Relaxed structures: Fm-3m Ag(110) on P-4m2 InGaP2(112) [zincblende (110)]

4 cells of Ag(110) on 1 of InGaP2(112), with [1-10] along [1-10]; the film is strained by −1.8% and −2.4% in the plane and +2.3% along its normal. The learned potential PET-MAD placed the film on the substrate, for up to three pairs of terminations. DFT then relaxed up to 6 Å on each side of the interface, with the rest of the substrate held and the rest of the film rigid, and the same atoms of each slab alone.

The interface (Ag32Ga11In11P22), relaxed in r2SCAN+rVV10:
76
Lattice="5.6352 0 0 0 8.0219 0 0 0 46.08" pbc="T T F"
P 4.179 1.657 6.76
P 3.953 5.893 6.915
In 5.257 3.819 7.423
Ga 5.234 7.747 7.488
In 2.818 1.778 8.936
Ga 2.808 5.791 9.012
P 1.402 7.706 8.979
P 1.413 3.874 9.156
P 4.22 5.732 10.959
P 4.183 1.892 11.109
Ga 5.616 3.798 11.08
In 5.619 7.838 11.084
P 1.409 3.742 12.975
Ga 2.818 1.822 13.059
In 2.818 5.833 13.059
P 1.409 7.925 13.144
P 4.226 1.762 14.98
In 0 3.854 15.065
P 4.226 5.945 15.15
Ga 0 7.865 15.065
P 1.409 7.805 16.985
In 2.818 1.875 17.07
Ga 2.818 5.886 17.07
P 1.409 3.966 17.155
P 4.226 5.826 18.99
Ga 0 3.906 19.075
In 0 7.917 19.075
P 4.226 1.987 19.16
P 1.409 3.846 20.996
Ga 2.818 1.927 21.081
In 2.818 5.938 21.081
P 1.409 0.007 21.165
P 4.218 1.86 22.991
In 0.008 3.942 23.104
Ga 5.62 7.964 23.096
P 4.234 6.037 23.158
In 2.759 1.923 25.044
Ga 2.785 6.007 25.03
P 1.349 7.872 25.053
P 1.425 4.067 25.208
Ga 5.439 4.043 26.933
P 4.087 5.966 27.004
P 4.259 2.025 27.069
In 0.149 7.932 27.316
Ag 2.736 1.99 29.024
Ag 2.681 5.862 29.012
Ag 5.627 2.082 29.19
Ag 5.58 5.763 29.154
Ag 1.303 7.934 30.371
Ag 4.134 7.928 30.471
Ag 1.349 3.936 30.621
Ag 4.12 3.93 30.625
Ag 2.698 1.867 31.979
Ag 5.53 1.886 32.05
Ag 2.704 5.982 31.989
Ag 5.53 5.966 32.045
Ag 1.296 3.924 33.499
Ag 4.095 3.923 33.49
Ag 1.299 7.934 33.48
Ag 4.103 7.939 33.499
Ag 2.697 1.919 34.969
Ag 5.515 1.919 34.969
Ag 2.697 5.93 34.969
Ag 5.515 5.93 34.969
Ag 1.291 3.924 36.432
Ag 4.109 3.924 36.432
Ag 1.291 7.935 36.432
Ag 4.109 7.935 36.432
Ag 2.696 1.919 37.947
Ag 5.514 1.919 37.947
Ag 2.696 5.93 37.947
Ag 5.514 5.93 37.947
Ag 1.286 3.924 39.328
Ag 4.103 3.924 39.328
Ag 1.286 7.935 39.328
Ag 4.103 7.935 39.328

The strained slab of Fm-3m Ag(110) alone (Ag32), relaxed in r2SCAN+rVV10:
32
Lattice="5.6352 0 0 0 8.0219 0 0 0 24" pbc="T T F"
Ag 2.665 1.91 6.902
Ag 5.483 1.91 6.902
Ag 2.665 5.921 6.902
Ag 5.483 5.921 6.902
Ag 1.258 3.915 8.282
Ag 4.075 3.915 8.282
Ag 1.258 7.926 8.282
Ag 4.075 7.926 8.282
Ag 2.667 1.909 9.796
Ag 5.484 1.909 9.796
Ag 2.667 5.92 9.796
Ag 5.484 5.92 9.796
Ag 1.257 3.913 11.259
Ag 4.074 3.913 11.259
Ag 1.257 7.924 11.259
Ag 4.074 7.924 11.259
Ag 2.664 1.907 12.74
Ag 5.482 1.907 12.74
Ag 2.664 5.918 12.74
Ag 5.482 5.918 12.74
Ag 1.258 3.912 14.203
Ag 4.076 3.912 14.203
Ag 1.258 7.923 14.203
Ag 4.076 7.923 14.203
Ag 2.664 1.907 15.718
Ag 5.481 1.907 15.718
Ag 2.664 5.918 15.718
Ag 5.481 5.918 15.718
Ag 1.253 3.912 17.099
Ag 4.071 3.912 17.099
Ag 1.253 7.923 17.099
Ag 4.071 7.923 17.099
